Relaxed structures from a DFT study of CH3O adsorbed on Ni/Si-terminated NiSi(111)

They can include metastable forms and reference structures, such as a clean host or a free molecule. Learned potentials proposed many of the starting structures, and made any amorphous part.

A slab (CH3Ni42OSi48), relaxed in rev-vdW-DF2 with the first 51 atoms held:
95
Lattice="12.2077 0 0 -3.6401 9.4845 0 0 0 25" pbc="T T F"
Si 10.925 0.632 6
Si 5.643 3.794 6
Si 0.36 6.955 6
Ni 10.224 2.833 6.214
Ni 4.942 5.995 6.214
Ni -0.341 9.156 6.214
Si 5.426 0.475 6.349
Si 0.144 3.637 6.349
Si 7.069 6.798 6.349
Si 1.746 1.488 6.425
Si 8.671 4.65 6.425
Si 3.389 7.811 6.425
Ni 3.874 2.291 6.56
Ni -1.409 5.453 6.56
Ni 5.516 8.614 6.56
Si 8.455 1.331 6.774
Si 3.172 4.492 6.774
Si -2.11 7.654 6.774
Ni 6.365 2.25 7.511
Ni 1.083 5.412 7.511
Ni 8.008 8.573 7.511
Ni -0.119 1.743 7.78
Ni 6.806 4.905 7.78
Ni 1.523 8.066 7.78
Si 9.998 2.662 8.517
Si 4.716 5.824 8.517
Si -0.567 8.985 8.517
Ni 2.372 1.702 8.731
Ni 9.297 4.863 8.731
Ni 4.015 8.025 8.731
Si 6.102 0.357 8.942
Si 4.499 2.505 8.866
Si 0.82 3.518 8.942
Si -0.783 5.667 8.866
Si 7.745 6.68 8.942
Si 6.142 8.828 8.866
Ni 8.229 1.16 9.077
Ni 2.947 4.321 9.077
Ni -2.336 7.483 9.077
Si 0.603 0.2 9.291
Si 7.528 3.361 9.291
Si 2.246 6.522 9.291
Ni 10.721 1.119 10.028
Ni 5.438 4.28 10.028
Ni 0.156 7.441 10.028
Ni 4.236 0.612 10.296
Ni -1.046 3.773 10.296
Ni 5.879 6.934 10.296
Si 2.147 1.531 11.033
Si 9.072 4.692 11.033
Si 3.789 7.854 11.033
Ni 1.441 3.715 11.226
Ni 8.367 6.881 11.227
Ni 6.704 0.566 11.266
Si 8.856 1.337 11.418
Si 3.575 4.516 11.405
Si -1.7 7.671 11.425
Si 5.167 2.383 11.457
Si -0.112 5.527 11.487
Si 6.813 8.69 11.499
Ni 0.387 0.004 11.576
Ni 7.307 3.168 11.575
Ni 2.023 6.325 11.569
Si -0.32 2.222 11.796
Si 6.61 5.389 11.793
Si 1.325 8.538 11.766
Ni 9.765 3.134 12.541
Ni 4.486 6.302 12.542
Ni -0.802 9.462 12.604
Ni 3.286 2.627 12.824
Ni -1.999 5.767 12.855
Ni 4.917 8.937 12.866
Si 1.274 3.43 13.632
Si 8.2 6.619 13.633
Si 6.517 0.273 13.666
Ni 5.722 2.513 13.676
Ni 0.447 5.67 13.714
Ni 7.36 8.85 13.725
Si 0.921 0.062 13.946
Si 7.853 3.193 13.934
Si 2.579 6.357 13.928
Ni 1.139 8.17 13.935
Si 9.491 1.238 14.032
Ni -0.514 1.867 13.99
Si 4.23 4.391 14.003
Ni 6.434 5.024 13.984
Si -1.07 7.542 14.012
Si -1.083 4.068 14.233
Si 5.84 7.229 14.242
Si 4.135 0.966 14.266
O 3.639 0.93 15.844
H 3.134 2.838 16.525
C 3.764 1.976 16.808
H 4.81 2.311 16.899
H 3.419 1.581 17.772

A slab (CH3Ni42OSi48), relaxed in rev-vdW-DF2 with the first 51 atoms held:
95
Lattice="12.2077 0 0 -3.6401 9.4845 0 0 0 25" pbc="T T F"
Si 10.925 0.632 6
Si 5.643 3.794 6
Si 0.36 6.955 6
Ni 10.224 2.833 6.214
Ni 4.942 5.995 6.214
Ni -0.341 9.156 6.214
Si 5.426 0.475 6.349
Si 0.144 3.637 6.349
Si 7.069 6.798 6.349
Si 1.746 1.488 6.425
Si 8.671 4.65 6.425
Si 3.389 7.811 6.425
Ni 3.874 2.291 6.56
Ni -1.409 5.453 6.56
Ni 5.516 8.614 6.56
Si 8.455 1.331 6.774
Si 3.172 4.492 6.774
Si -2.11 7.654 6.774
Ni 6.365 2.25 7.511
Ni 1.083 5.412 7.511
Ni 8.008 8.573 7.511
Ni -0.119 1.743 7.78
Ni 6.806 4.905 7.78
Ni 1.523 8.066 7.78
Si 9.998 2.662 8.517
Si 4.716 5.824 8.517
Si -0.567 8.985 8.517
Ni 2.372 1.702 8.731
Ni 9.297 4.863 8.731
Ni 4.015 8.025 8.731
Si 6.102 0.357 8.942
Si 4.499 2.505 8.866
Si 0.82 3.518 8.942
Si -0.783 5.667 8.866
Si 7.745 6.68 8.942
Si 6.142 8.828 8.866
Ni 8.229 1.16 9.077
Ni 2.947 4.321 9.077
Ni -2.336 7.483 9.077
Si 0.603 0.2 9.291
Si 7.528 3.361 9.291
Si 2.246 6.522 9.291
Ni 10.721 1.119 10.028
Ni 5.438 4.28 10.028
Ni 0.156 7.441 10.028
Ni 4.236 0.612 10.296
Ni -1.046 3.773 10.296
Ni 5.879 6.934 10.296
Si 2.147 1.531 11.033
Si 9.072 4.692 11.033
Si 3.789 7.854 11.033
Ni 6.723 0.554 11.225
Ni 1.442 3.719 11.227
Ni 8.346 6.889 11.267
Si 8.858 1.354 11.405
Si 3.582 4.509 11.424
Si -1.71 7.66 11.418
Si 5.17 2.365 11.488
Si -0.113 5.528 11.499
Si 6.809 8.705 11.459
Ni 0.381 0.007 11.576
Ni 7.305 3.164 11.57
Ni 2.028 6.327 11.576
Si -0.316 2.228 11.793
Si 6.609 5.377 11.767
Si 1.322 8.545 11.797
Ni 9.768 3.141 12.542
Ni -0.801 9.457 12.542
Ni 4.481 6.3 12.598
Ni 4.927 8.949 12.825
Ni 3.283 2.607 12.856
Ni -2.01 5.777 12.866
Si 6.556 0.271 13.629
Si 1.274 3.459 13.632
Ni 5.729 2.511 13.714
Ni 0.433 5.69 13.725
Si 8.157 6.599 13.668
Ni 7.362 8.838 13.679
Si 0.926 0.031 13.934
Si 7.861 3.198 13.928
Ni 6.42 5.012 13.937
Si 2.563 6.381 13.945
Si 9.512 1.23 14.001
Ni -0.492 1.863 13.984
Si 4.212 4.384 14.013
Si -1.075 7.562 14.032
Ni 1.13 8.189 13.991
Si 4.2 0.907 14.234
Si -1.086 4.068 14.242
Si 5.773 7.288 14.272
O 5.278 7.252 15.85
H 4.343 9.037 16.396
C 5.137 8.353 16.746
H 6.081 8.914 16.84
H 4.853 7.948 17.726

A slab (CH3Ni42OSi48), relaxed in rev-vdW-DF2 with the first 51 atoms held:
95
Lattice="12.2077 0 0 -3.6401 9.4845 0 0 0 25" pbc="T T F"
Si 10.925 0.632 6
Si 5.643 3.794 6
Si 0.36 6.955 6
Ni 10.224 2.833 6.214
Ni 4.942 5.995 6.214
Ni -0.341 9.156 6.214
Si 5.426 0.475 6.349
Si 0.144 3.637 6.349
Si 7.069 6.798 6.349
Si 1.746 1.488 6.425
Si 8.671 4.65 6.425
Si 3.389 7.811 6.425
Ni 3.874 2.291 6.56
Ni -1.409 5.453 6.56
Ni 5.516 8.614 6.56
Si 8.455 1.331 6.774
Si 3.172 4.492 6.774
Si -2.11 7.654 6.774
Ni 6.365 2.25 7.511
Ni 1.083 5.412 7.511
Ni 8.008 8.573 7.511
Ni -0.119 1.743 7.78
Ni 6.806 4.905 7.78
Ni 1.523 8.066 7.78
Si 9.998 2.662 8.517
Si 4.716 5.824 8.517
Si -0.567 8.985 8.517
Ni 2.372 1.702 8.731
Ni 9.297 4.863 8.731
Ni 4.015 8.025 8.731
Si 6.102 0.357 8.942
Si 4.499 2.505 8.866
Si 0.82 3.518 8.942
Si -0.783 5.667 8.866
Si 7.745 6.68 8.942
Si 6.142 8.828 8.866
Ni 8.229 1.16 9.077
Ni 2.947 4.321 9.077
Ni -2.336 7.483 9.077
Si 0.603 0.2 9.291
Si 7.528 3.361 9.291
Si 2.246 6.522 9.291
Ni 10.721 1.119 10.028
Ni 5.438 4.28 10.028
Ni 0.156 7.441 10.028
Ni 4.236 0.612 10.296
Ni -1.046 3.773 10.296
Ni 5.879 6.934 10.296
Si 2.147 1.531 11.033
Si 9.072 4.692 11.033
Si 3.789 7.854 11.033
Ni 6.723 0.554 11.225
Ni 1.442 3.719 11.227
Ni 8.346 6.889 11.267
Si 8.858 1.354 11.405
Si 3.582 4.509 11.424
Si -1.71 7.66 11.418
Si 5.17 2.365 11.488
Si -0.113 5.528 11.499
Si 6.809 8.706 11.458
Ni 0.381 0.007 11.576
Ni 7.305 3.164 11.569
Ni 2.029 6.327 11.576
Si -0.316 2.228 11.793
Si 6.609 5.377 11.767
Si 1.322 8.545 11.797
Ni 9.769 3.141 12.542
Ni -0.801 9.457 12.542
Ni 4.481 6.3 12.599
Ni 4.928 8.949 12.825
Ni 3.283 2.606 12.855
Ni -2.01 5.777 12.866
Si 6.556 0.27 13.629
Si 1.274 3.458 13.632
Ni 5.729 2.51 13.714
Ni 0.434 5.689 13.725
Si 8.158 6.598 13.668
Ni 7.363 8.837 13.678
Si 0.927 0.031 13.934
Si 7.861 3.197 13.928
Ni 6.42 5.011 13.936
Si 2.563 6.382 13.945
Si 9.512 1.23 14.001
Ni -0.492 1.863 13.984
Si 4.212 4.383 14.013
Si -1.075 7.562 14.032
Ni 1.13 8.189 13.991
Si 4.2 0.906 14.234
Si -1.086 4.068 14.242
Si 5.774 7.288 14.27
O 5.275 7.252 15.847
H 4.446 9.081 16.418
C 5.197 8.347 16.759
H 6.172 8.851 16.86
H 4.889 7.946 17.733

A slab (CH3Ni42OSi48), relaxed in rev-vdW-DF2 with the first 51 atoms held:
95
Lattice="12.2077 0 0 -3.6401 9.4845 0 0 0 25" pbc="T T F"
Si 10.925 0.632 6
Si 5.643 3.794 6
Si 0.36 6.955 6
Ni 10.224 2.833 6.214
Ni 4.942 5.995 6.214
Ni -0.341 9.156 6.214
Si 5.426 0.475 6.349
Si 0.144 3.637 6.349
Si 7.069 6.798 6.349
Si 1.746 1.488 6.425
Si 8.671 4.65 6.425
Si 3.389 7.811 6.425
Ni 3.874 2.291 6.56
Ni -1.409 5.453 6.56
Ni 5.516 8.614 6.56
Si 8.455 1.331 6.774
Si 3.172 4.492 6.774
Si -2.11 7.654 6.774
Ni 6.365 2.25 7.511
Ni 1.083 5.412 7.511
Ni 8.008 8.573 7.511
Ni -0.119 1.743 7.78
Ni 6.806 4.905 7.78
Ni 1.523 8.066 7.78
Si 9.998 2.662 8.517
Si 4.716 5.824 8.517
Si -0.567 8.985 8.517
Ni 2.372 1.702 8.731
Ni 9.297 4.863 8.731
Ni 4.015 8.025 8.731
Si 6.102 0.357 8.942
Si 4.499 2.505 8.866
Si 0.82 3.518 8.942
Si -0.783 5.667 8.866
Si 7.745 6.68 8.942
Si 6.142 8.828 8.866
Ni 8.229 1.16 9.077
Ni 2.947 4.321 9.077
Ni -2.336 7.483 9.077
Si 0.603 0.2 9.291
Si 7.528 3.361 9.291
Si 2.246 6.522 9.291
Ni 10.721 1.119 10.028
Ni 5.438 4.28 10.028
Ni 0.156 7.441 10.028
Ni 4.236 0.612 10.296
Ni -1.046 3.773 10.296
Ni 5.879 6.934 10.296
Si 2.147 1.531 11.033
Si 9.072 4.692 11.033
Si 3.789 7.854 11.033
Ni 6.72 0.546 11.227
Ni 1.44 3.717 11.21
Ni 8.381 6.888 11.206
Si 8.855 1.342 11.413
Si 3.568 4.505 11.4
Si -1.696 7.684 11.408
Si 5.169 2.358 11.508
Si -0.113 5.528 11.479
Si 6.814 8.691 11.496
Ni 0.381 0.009 11.572
Ni 7.306 3.17 11.584
Ni 2.026 6.316 11.565
Si -0.316 2.226 11.792
Si 6.636 5.399 11.774
Si 1.306 8.548 11.805
Ni 9.766 3.139 12.543
Ni 4.46 6.291 12.577
Ni -0.804 9.479 12.563
Ni -1.991 5.791 12.842
Ni 3.289 2.647 12.897
Ni 4.915 8.94 12.865
Si 6.533 0.301 13.632
Si 1.239 3.442 13.598
Si 8.213 6.651 13.607
Ni 0.448 5.723 13.695
Ni 7.359 8.87 13.72
Ni 5.73 2.534 13.757
Si 0.922 0.099 13.943
Si 2.564 6.551 13.922
Si 9.486 1.245 14.025
Ni -0.528 1.885 13.981
Si 7.873 3.189 13.957
Si 4.341 4.384 13.959
Ni 6.497 5.038 13.964
Si -1.102 7.579 14.034
Ni 1.091 8.25 14.024
Si -1.077 4.102 14.231
Si 5.865 7.238 14.239
Si 4.166 0.957 14.281
O 3.359 5.366 15.165
H 2.121 3.986 16.158
C 2.762 4.852 16.386
H 2.161 5.656 16.827
H 3.583 4.562 17.056

A slab (CH3Ni42OSi48), relaxed in rev-vdW-DF2 with the first 51 atoms held:
95
Lattice="12.2077 0 0 -3.6401 9.4845 0 0 0 25" pbc="T T F"
Si 10.925 0.632 6
Si 5.643 3.794 6
Si 0.36 6.955 6
Ni 10.224 2.833 6.214
Ni 4.942 5.995 6.214
Ni -0.341 9.156 6.214
Si 5.426 0.475 6.349
Si 0.144 3.637 6.349
Si 7.069 6.798 6.349
Si 1.746 1.488 6.425
Si 8.671 4.65 6.425
Si 3.389 7.811 6.425
Ni 3.874 2.291 6.56
Ni -1.409 5.453 6.56
Ni 5.516 8.614 6.56
Si 8.455 1.331 6.774
Si 3.172 4.492 6.774
Si -2.11 7.654 6.774
Ni 6.365 2.25 7.511
Ni 1.083 5.412 7.511
Ni 8.008 8.573 7.511
Ni -0.119 1.743 7.78
Ni 6.806 4.905 7.78
Ni 1.523 8.066 7.78
Si 9.998 2.662 8.517
Si 4.716 5.824 8.517
Si -0.567 8.985 8.517
Ni 2.372 1.702 8.731
Ni 9.297 4.863 8.731
Ni 4.015 8.025 8.731
Si 6.102 0.357 8.942
Si 4.499 2.505 8.866
Si 0.82 3.518 8.942
Si -0.783 5.667 8.866
Si 7.745 6.68 8.942
Si 6.142 8.828 8.866
Ni 8.229 1.16 9.077
Ni 2.947 4.321 9.077
Ni -2.336 7.483 9.077
Si 0.603 0.2 9.291
Si 7.528 3.361 9.291
Si 2.246 6.522 9.291
Ni 10.721 1.119 10.028
Ni 5.438 4.28 10.028
Ni 0.156 7.441 10.028
Ni 4.236 0.612 10.296
Ni -1.046 3.773 10.296
Ni 5.879 6.934 10.296
Si 2.147 1.531 11.033
Si 9.072 4.692 11.033
Si 3.789 7.854 11.033
Ni 6.723 0.554 11.225
Ni 1.442 3.719 11.227
Ni 8.346 6.889 11.267
Si 8.858 1.354 11.405
Si 3.582 4.509 11.424
Si -1.709 7.66 11.418
Si 5.17 2.365 11.488
Si -0.113 5.528 11.499
Si 6.809 8.705 11.458
Ni 0.381 0.007 11.576
Ni 7.305 3.164 11.569
Ni 2.029 6.327 11.576
Si -0.316 2.228 11.793
Si 6.608 5.377 11.767
Si 1.322 8.545 11.797
Ni 9.768 3.141 12.542
Ni -0.801 9.457 12.542
Ni 4.481 6.3 12.6
Ni 4.928 8.95 12.825
Ni 3.283 2.606 12.855
Ni -2.01 5.777 12.866
Si 6.556 0.27 13.629
Si 1.274 3.458 13.632
Ni 5.729 2.51 13.714
Ni 0.434 5.689 13.725
Si 8.158 6.598 13.667
Ni 7.363 8.837 13.678
Si 0.927 0.031 13.934
Si 7.861 3.197 13.928
Ni 6.42 5.011 13.936
Si 2.563 6.383 13.945
Si 9.513 1.23 14.001
Ni -0.491 1.863 13.984
Si 4.212 4.383 14.012
Si -1.075 7.561 14.032
Ni 1.129 8.189 13.991
Si 4.2 0.906 14.234
Si -1.085 4.068 14.242
Si 5.774 7.288 14.269
O 5.271 7.251 15.845
H 4.517 9.112 16.422
C 5.228 8.34 16.767
H 6.223 8.797 16.89
H 4.884 7.943 17.731
